Relaxed structures: amorphous Ta74Ge26 oxide

A learned potential made each cell by melting and quenching, and DFT then relaxed it at 0 K.

A cell of the glass, with its volume free (Ge8O71Ta22), relaxed in r2SCAN+rVV10:
101
Lattice="11.0869 0 0 0 11.0869 0 0 0 11.0869" pbc="T T T"
Ta 9.908 0.454 0.004
O 5.596 1.335 0.159
O 7.138 7.674 0.164
O 9.977 7.293 0.298
O 5.014 9.553 0.364
O 11.017 9.803 0.508
O 2.902 2.478 0.852
O 8.045 5.042 0.99
O 0.443 1.526 1.07
Ge 1.907 3.901 1.054
O 2.785 5.359 1.1
Ta 2.194 0.739 1.193
O 3.596 7.675 1.227
Ta 5.509 7.824 1.239
Ta 5.546 10.972 1.439
O 7.497 0.056 1.476
Ta 0.847 8.508 1.805
O 9.564 1.014 1.988
O 2.065 9.838 2.134
O 3.824 0.418 2.277
O 6.077 9.23 2.524
O 9.941 3.721 2.557
Ge 8.316 4.346 2.588
O 1.231 3.855 2.697
O 5.755 6.637 2.732
O 7.383 2.87 2.802
O 1.179 6.887 2.867
O 10.625 9.096 3.025
Ta 7.891 1.033 3.1
Ta 10.925 2.161 3.06
O 1.52 1.05 3.189
O 5.978 0.542 3.368
O 8.131 5.801 3.586
Ge 1.42 5.355 3.768
Ta 2.826 10.853 4.099
O 9.528 1.422 4.261
O 3.005 4.922 4.33
O 4.207 9.583 4.261
Ta 6.092 9.893 4.505
O 7.954 10.648 4.465
Ta 6.204 6.413 4.599
O 1.499 9.777 4.768
O 0.423 2.66 4.863
O 9.529 7.538 4.92
O 5.917 4.417 4.977
O 6.733 8.214 4.957
Ta 10.821 8.91 4.951
O 8.831 4.009 5.134
O 0.195 5.439 5.07
Ge 9.175 5.809 5.222
O 4.6 6.534 5.434
O 3.474 0.833 5.455
O 7.298 1.815 5.608
Ge 7.248 3.575 5.866
O 10.153 10.363 5.851
Ta 8.876 0.711 6.1
Ta 3.894 4.652 6.062
O 7.532 6.066 6.178
O 5.717 10.734 6.188
O 0.679 7.887 6.259
O 2.463 3.348 6.397
O 4.836 2.92 6.541
Ta 0.799 2.555 6.673
O 2.446 5.789 6.842
O 1.154 0.73 6.984
Ta 4.771 1.089 7.004
O 9.908 1.927 6.978
O 9.76 5.839 6.992
Ta 0.676 6.233 7.125
O 8.16 10.582 7.459
O 7.55 3.786 7.591
O 4.86 5.37 7.682
O 0.401 4.199 7.873
Ge 8.298 5.33 7.975
O 6.271 8.314 8.134
O 3.515 0.306 8.156
O 6.087 1.494 8.399
Ta 1.664 0.314 8.812
O 1.854 2.338 8.843
Ta 5.259 6.806 8.759
O 0.422 7.007 8.815
Ta 7.764 9.343 8.768
O 0.79 9.68 8.882
O 9.038 7.855 9.013
O 3.55 7.59 9.087
O 7.099 6.062 9.162
Ge 1.302 3.908 9.383
O 9.272 5.131 9.491
O 2.495 5.157 9.601
O 11.044 0.912 9.729
Ge 6.745 1.099 9.941
Ta 10.77 8.477 9.906
O 6.761 10.414 9.88
O 9.305 9.985 10.001
O 8.419 1.467 10.392
O 2.44 0.004 10.608
O 4.988 6.4 10.687
Ta 8.472 6.311 10.768
Ta 2.97 6.692 10.751
O 0.561 3.91 10.976
O 1.335 7.795 11.055

A cell of the glass, with its volume free (Ge8O71Ta22), relaxed in r2SCAN+rVV10:
101
Lattice="11.3174 0 0 0 11.3174 0 0 0 11.3174" pbc="T T T"
O 5.805 6.017 0.176
O 9.421 3.98 0.637
O 2.213 1.202 0.668
O 5.3 0.175 0.846
O 3.312 6.315 0.84
Ta 6.497 1.706 0.935
Ge 10.996 9.158 0.905
O 3.446 3.633 1.009
O 0.491 7.602 0.993
O 9.362 8.629 0.976
O 8.335 1.531 1.134
O 6.067 3.508 1.173
Ta 4.791 5.003 1.307
Ge 7.712 8.731 1.46
O 11.075 1.36 1.738
O 4.799 8.933 1.688
Ta 1.94 6.862 1.91
Ta 9.766 2.621 1.963
O 0.444 10.146 2.108
Ta 1.48 0.475 2.206
O 7.526 10.299 2.204
O 7.248 7.402 2.464
O 1.458 5.338 2.751
O 3.061 10.781 2.766
O 6.43 1.591 3.02
O 10.833 3.802 3.01
O 5.146 5.617 3
O 2.582 8.037 3.195
Ta 4.045 9.314 3.327
O 1.843 1.855 3.456
O 8.816 2.309 3.594
O 7.563 4.79 3.733
Ta 7.059 11.258 3.774
Ta 6.7 6.48 4.068
O 5.517 10.345 4.158
Ta 0.789 4.296 4.317
O 5.103 7.755 4.448
Ta 7.258 3.022 4.467
O 5.39 3.37 4.629
O 8.628 10.75 4.713
O 1.158 10.983 4.748
O 2.653 4.514 4.851
O 7.943 7.649 4.984
Ge 1.595 1.366 5.213
O 11.239 5.667 5.204
O 7.161 1.208 5.437
O 0.493 2.743 5.401
Ge 3.928 3.585 5.545
O 3.42 9.443 5.478
O 0.739 8.288 5.732
O 3.207 2.001 5.843
O 6.43 5.85 5.984
O 7.989 3.682 6.143
Ge 4.764 8.39 6.097
Ge 8.511 0.162 6.372
Ta 1.603 9.842 6.362
Ge 0.009 6.873 6.495
O 6.28 9.017 6.643
O 9.619 1.46 6.829
Ta 8.138 8.259 6.804
O 1.682 0.538 6.881
O 9.077 9.824 6.939
O 9.715 7.132 7.048
O 4.552 4.121 7.079
O 4.044 7.174 7.109
Ta 6.391 4.632 7.454
O 4.551 0.858 7.648
Ta 9.337 3.193 7.596
O 10.913 4.129 7.575
O 1.2 6.352 7.675
O 7.513 0.162 7.868
O 2.005 3.279 7.87
O 0.411 9.861 7.893
O 6.59 2.773 8.029
O 2.791 9.304 7.956
Ta 2.871 1.596 8.087
O 8.278 4.786 8.392
O 7.525 7.808 8.578
Ta 6.134 1.015 8.688
Ta 3.192 7.359 8.836
Ta 1.161 4.669 8.853
O 5.856 5.716 8.879
O 1.922 0.481 9.298
O 2.831 5.559 9.322
O 9.386 2.876 9.454
Ta 1.449 9.938 9.504
O 5.547 10.7 9.656
O 3.748 2.262 9.767
O 1.749 8.027 9.843
O 10.918 5.414 9.87
O 4.679 7.994 9.894
Ta 6.596 7.082 10.048
Ta 9.26 4.714 10.223
O 6.623 1.713 10.397
O 1.31 3.542 10.446
O 8.199 6.225 10.659
O 11.316 9.987 10.721
O 3.05 10.006 10.875
Ge 2.683 2.669 11.105
Ta 4.854 9.89 11.176
O 6.751 8.727 11.272

A cell of the glass, with its volume free (Ge7O69Ta22), relaxed in r2SCAN+rVV10:
98
Lattice="11.0131 0 0 0 11.0131 0 0 0 11.0131" pbc="T T T"
O 3.929 10.399 0.07
O 7.38 0.258 0.302
Ta 9.301 0.508 0.284
O 4.593 2.551 0.506
Ta 5.552 4.293 0.489
O 9.684 9.624 0.516
Ta 3.48 1.165 0.936
O 6.226 6.327 0.86
Ta 10.336 7.946 0.958
O 8.272 7.655 1.497
O 1.12 8.367 1.527
O 6.798 3.271 1.581
Ta 0.34 4.643 1.821
O 10.342 6.147 1.823
O 4.487 4.996 1.873
O 2.057 5.487 1.858
O 2.038 1.998 1.975
O 9.521 0.691 2.168
O 10.076 3.283 2.19
O 4.276 0.38 2.454
O 6.046 8.782 2.588
Ta 7.058 6.877 2.887
O 3.365 7.972 2.882
O 6.752 0.85 3.03
O 1.785 10.546 3.003
Ta 3.393 6.054 3.079
Ge 6.85 2.571 3.155
O 7.588 5.21 3.174
Ge 9.809 1.99 3.277
O 10.55 8.454 3.279
Ta 1.616 8.664 3.324
Ta 5.625 10.334 3.427
Ge 1.694 1.192 3.513
O 0.744 4.378 3.805
O 5.381 6.379 4.046
O 5.561 3.263 4.109
O 8.382 2.578 4.206
O 1.679 6.795 4.244
O 0.141 1.521 4.285
O 8.019 7.675 4.311
O 3.497 4.875 4.537
O 2.835 1.784 4.69
Ge 9.629 8.131 4.74
O 4.322 9.93 4.822
O 6.731 10.208 5.052
Ta 5.364 4.781 5.211
O 1.347 9.344 5.239
Ta 0.696 5.416 5.343
O 9.492 9.644 5.626
O 10.398 6.84 5.662
O 10.188 4.136 5.916
O 7.102 4.347 5.966
Ta 8.656 3.249 6.322
Ta 3.485 1.897 6.441
Ta 5.448 9.998 6.415
O 5.014 0.932 6.53
O 4.419 3.6 6.534
O 8.953 1.351 6.568
O 1.905 4.947 6.66
O 5.905 8.208 6.887
Ta 1.622 9.65 7.023
O 4.663 5.846 7.142
O 2.174 0.659 7.16
Ta 9.135 10.537 7.239
O 3.491 9.342 7.261
O 7.197 10.452 7.531
O 0.973 7.996 7.67
O 0.025 10.784 7.718
Ge 5.433 7.097 8.113
O 9.292 8.652 8.064
O 2.944 2.721 8.183
O 8.537 3.533 8.16
Ta 3.46 4.546 8.197
O 10.445 5.529 8.428
O 0.326 2.757 8.594
Ta 10.498 7.413 8.743
O 5.081 10.543 8.666
Ta 1.165 1.088 9.023
O 6.819 6.583 8.999
O 8.788 0.002 9.246
O 2.017 5.142 9.238
O 1.958 10.069 9.165
O 6.602 1.817 9.254
Ge 0.439 4.367 9.274
O 4.233 7.674 9.311
Ta 3.715 9.512 9.45
Ta 6.875 10.934 9.51
Ge 7.83 3.032 9.68
O 4.585 4.57 9.72
O 6.702 9.025 10.226
O 2.466 1.404 10.302
O 9.189 7.061 10.334
O 0.42 7.795 10.312
O 0.017 0.642 10.399
O 7.166 4.453 10.401
O 9.036 2.335 10.7
Ta 7.341 7.348 10.695
O 0.237 4.231 10.984

A cell of the glass, with its volume free (Ge8O71Ta22), relaxed in r2SCAN+rVV10:
101
Lattice="11.2547 0 0 0 11.2547 0 0 0 11.2547" pbc="T T T"
O 2.755 3.896 0.237
Ta 5.865 7.163 0.182
O 10.056 6.795 0.402
O 7.891 8.425 0.354
O 3.067 10.472 0.408
Ta 7.887 4.22 0.507
Ta 1.052 10.104 0.826
O 10.451 9.441 0.874
O 7.02 5.772 0.989
Ta 1.772 2.463 1.126
O 9.582 4.372 1.313
O 0.961 0.647 1.392
O 6.34 10.523 1.372
Ta 4.498 0.046 1.636
O 3.407 1.583 1.594
O 7.599 2.808 1.761
O 5.511 7.936 1.905
O 8.79 10.932 1.93
Ta 7.396 0.978 2.076
Ta 10.138 6.038 2.14
O 1.342 9.422 2.607
O 5.64 1.139 2.767
O 1.465 3.271 2.753
O 0.482 5.518 2.852
O 10.153 7.808 2.912
O 4.01 9.976 2.85
Ta 9.577 9.582 3.035
O 8.748 5.628 3.432
Ge 4.758 8.461 3.406
O 8.112 1.175 3.912
O 4.105 6.95 3.935
O 8.217 9.132 4.185
O 10.657 10.479 4.22
O 1.847 0.569 4.295
Ta 0.892 4.311 4.408
Ta 1.359 10.035 4.403
O 0.222 2.478 4.836
O 5.723 9.017 4.765
O 2.308 5.456 4.914
O 2.937 9.196 5.018
O 7.098 6.559 5.131
O 10.61 5.13 5.205
Ta 8.691 5.545 5.278
O 8.239 3.666 5.461
Ge 3.669 6.384 5.538
O 0.481 8.426 5.487
Ta 7.907 1.838 5.599
Ta 7.2 8.423 5.738
Ta 1.454 1.578 6.009
O 6.117 1.552 5.97
O 3.31 1.942 6.189
O 9.185 7.309 6.278
O 1.445 3.711 6.394
O 4.898 5.439 6.353
O 1.591 10.781 6.472
O 4.477 10.627 6.642
O 9.082 0.896 6.659
Ge 4.673 1.077 6.831
O 3.445 7.585 6.839
O 7.712 9.867 6.848
Ta 10.909 7.93 7.016
Ta 2.967 9.464 6.997
O 6.22 7.694 7.315
O 7.74 5.15 7.497
O 0.286 6.173 7.502
O 10.224 9.665 7.524
Ge 0.613 4.469 7.74
O 0.792 1.551 7.806
O 10.25 3.701 7.828
Ta 5.993 5.944 7.905
O 1.361 8.644 8.025
Ta 8.888 10.805 8.106
O 7.593 2.503 8.325
O 4.891 1.582 8.503
Ge 8.651 3.921 8.451
O 4.598 4.859 8.871
O 3.308 10.108 8.854
O 7.071 11.114 9.049
O 1.667 4.103 9.067
O 9.798 0.902 9.206
O 10.661 7.847 9.444
O 2.238 6.564 9.503
Ta 0.37 1.276 9.647
Ge 1.188 7.926 9.63
Ta 6.414 1.704 9.705
O 6.47 6.487 9.676
O 8.827 9.665 9.838
Ta 3.138 5.029 10.03
Ge 3.42 0.041 10.081
O 2.399 1.441 10.116
O 8.753 4.454 10.076
O 0.632 10.759 10.208
O 5.643 8.946 10.502
O 6.427 3.273 10.686
O 5.026 0.489 10.797
Ta 7.08 10.081 10.818
Ge 9.634 8.352 10.916
O 0.277 2.556 11.043
O 7.473 0.898 11.215
O 4.288 6.239 11.197
O 1.582 8.444 11.201

A cell of the glass, with its volume free (Ge8O71Ta22), relaxed in r2SCAN+rVV10:
101
Lattice="11.2161 0 0 0 11.2161 0 0 0 11.2161" pbc="T T T"
O 8.343 7.213 0.034
Ge 8.578 9.011 0.098
O 9.792 1.36 0.218
Ta 8.723 2.955 0.19
Ta 0.926 9.399 0.15
O 10.018 4.541 0.263
O 10.263 9.221 0.309
Ta 4.581 10.432 0.37
Ge 2.446 6.564 0.476
O 1.281 2.137 0.639
O 7.056 2.504 0.717
Ta 5.038 2.349 0.819
Ge 1.78 3.795 0.987
Ta 6.805 5.845 1.002
O 1.187 7.695 0.95
O 3.55 0.966 1.272
O 0.898 10.812 1.457
O 7.917 9.7 1.552
O 3.392 3.473 1.702
O 5.644 4.391 1.688
O 3.395 6.35 1.93
O 6.474 7.494 1.948
O 5.294 10.114 2.076
O 0.788 4.596 2.162
O 8.341 5.398 2.157
O 9.593 2.975 2.286
Ta 2.053 0.746 2.544
Ta 10.11 4.827 2.515
O 5.731 1.705 2.627
Ge 4.192 4.963 2.635
Ta 6.76 9.05 2.917
O 2.678 10.305 3.263
O 0.489 1.627 3.359
O 10.359 6.601 3.417
O 5.339 5.807 3.782
O 3.105 1.624 3.902
O 3.213 4.438 4.037
O 7.806 7.953 4.099
O 5.021 8.627 4.059
Ta 6.424 1.259 4.238
O 8.199 1.993 4.195
Ta 10.111 2.164 4.275
O 7.537 10.583 4.258
O 10.185 4.181 4.416
Ge 3.919 10.04 4.466
Ge 4.575 6.988 4.769
Ta 9.401 7.284 4.85
O 5.128 11.192 4.826
O 2.833 7.256 4.957
O 10.064 0.47 5.163
O 5.503 2.547 5.229
Ta 3.589 3.033 5.161
O 9.927 9.076 5.223
O 8.461 5.787 5.584
Ta 8.759 10.474 5.819
O 1.956 2.721 6.032
O 3.107 9.819 5.975
O 10.429 2.716 6.275
O 10.52 6.672 6.496
O 4.817 7.27 6.466
Ta 9.654 4.626 6.554
O 4.086 4.043 6.726
O 7.637 0.686 6.783
O 8.036 3.501 6.768
Ta 2.977 8.06 6.757
O 7.799 9.109 6.865
O 0.969 8.817 7.034
O 1.089 0.761 7.539
O 0.207 4.621 7.479
Ta 0.867 2.789 7.597
O 9.902 10.48 7.638
O 2.032 6.618 7.737
Ta 7.442 2.199 7.895
Ta 0.305 7.099 8.15
Ta 0.421 10.351 8.108
O 5.68 2.59 8.249
O 3.896 8.645 8.308
O 9.065 5.061 8.399
Ge 7.963 8.544 8.482
O 2.441 3.229 8.625
Ta 4.219 3.871 8.607
O 4.539 5.66 8.801
O 6.689 7.416 8.777
O 9.442 7.605 8.824
O 11.183 2.496 9.318
O 0.69 8.737 9.409
O 8.365 2.441 9.511
Ta 4.891 7.474 9.499
O 11.179 6.163 9.79
O 8.026 9.73 9.81
Ta 9.299 5.895 10.033
O 0.566 11.072 10.025
O 3.165 7.38 10.388
O 4.56 3.304 10.508
O 5.387 9.084 10.602
Ge 0.13 1.431 10.67
O 7.733 4.798 10.777
O 5.436 0.774 10.933
O 2.063 4.98 10.974
O 5.527 6.418 11.032
O 2.821 9.908 11.174

A cell of the glass, with its volume free (Ge8O71Ta22), relaxed in r2SCAN+rVV10:
101
Lattice="11.3675 0 0 0 11.3675 0 0 0 11.3675" pbc="T T T"
Ge 7.027 3.407 0.036
O 10.235 2.633 0.094
O 3.151 10.408 0.087
Ta 3.066 0.877 0.195
Ta 11.262 1.094 0.549
Ta 9.405 9.976 0.684
O 5.118 0.301 0.822
O 8.126 4.586 0.803
O 3.638 5.577 1.11
Ge 2.439 6.863 1.23
Ta 4.651 9.616 1.174
O 10.56 5.365 1.267
O 10.775 8.779 1.269
O 7.725 10.621 1.387
O 3.35 8.291 1.457
O 1.45 0.275 1.567
Ta 6.781 0.94 1.629
Ta 7.021 6.683 1.644
O 3.164 2.068 1.741
O 8.743 7.35 1.651
O 6.212 3.047 1.756
O 6.035 8.233 1.762
O 10.2 11.333 1.984
Ta 10.728 7.067 2.132
O 0.058 2.192 2.319
O 8.426 1.822 2.48
O 1.235 6.83 2.48
O 4.549 10.275 2.931
Ta 1.894 1.511 3.076
O 6.65 5.545 3.063
O 5.912 1.098 3.318
Ge 6.082 3.87 3.336
Ta 9.94 1.456 3.438
O 4.403 4.156 3.716
O 10.341 7.134 3.9
O 2.989 0.435 4.085
O 2.005 3.109 4.176
O 0.333 0.664 4.425
Ta 4.871 0.069 4.543
O 8.966 0.269 4.645
O 10.188 2.935 4.686
O 7.01 3.224 4.663
O 6.122 9.88 4.775
Ta 3.348 3.856 5.287
O 8.685 8.562 5.293
O 4.443 2.175 5.377
O 3.382 5.818 5.471
O 6.497 0.828 5.837
O 9.752 5.431 5.855
Ta 9.984 7.256 5.854
O 1.158 5.025 6.011
O 6.481 7.171 6.014
O 2.659 8.566 6.032
Ge 6.08 2.59 6.115
Ta 11.041 3.892 6.125
Ta 6.991 9.01 6.104
Ge 0.421 0.762 6.209
O 5.4 4.406 6.245
O 0.382 7.534 6.276
O 4.127 10.982 6.284
Ta 8.416 0.602 6.384
O 0.84 2.415 6.549
Ta 2.246 6.799 6.613
Ge 2.844 10.057 6.931
O 10.211 0.736 6.987
O 7.913 2.484 7.05
O 1.319 10.901 7.02
O 8.083 10.342 7.138
O 3.149 3.478 7.303
Ta 5.761 5.934 7.27
O 4.193 7.096 7.57
O 5.846 9.301 7.646
O 7.572 5.247 7.737
O 9.24 7.675 7.712
O 10.156 3.785 7.81
O 5.567 2.363 7.89
Ge 8.437 3.797 8.123
O 1.695 6.37 8.374
O 3.247 9.575 8.584
Ta 4.178 3.122 8.815
O 4.976 4.97 8.83
O 6.506 7.243 8.911
Ta 4.787 8.579 9.056
Ta 8.349 7.499 9.319
O 3.73 1.635 9.926
O 8.303 3.631 9.871
Ge 1.537 5.545 9.891
O 0.064 4.651 10.047
O 2.888 4.422 10.123
O 9.185 6.125 10.168
O 3.991 7.1 10.151
O 8.666 8.91 10.535
O 5.408 3.626 10.724
O 5.413 9.304 10.664
O 1.329 1.416 10.759
Ta 4.571 5.47 10.808
O 10.274 11.132 10.871
Ta 9.866 4.465 11.121
O 1.407 6.753 11.165
O 7.345 1.692 11.33
O 6.282 6.133 11.363
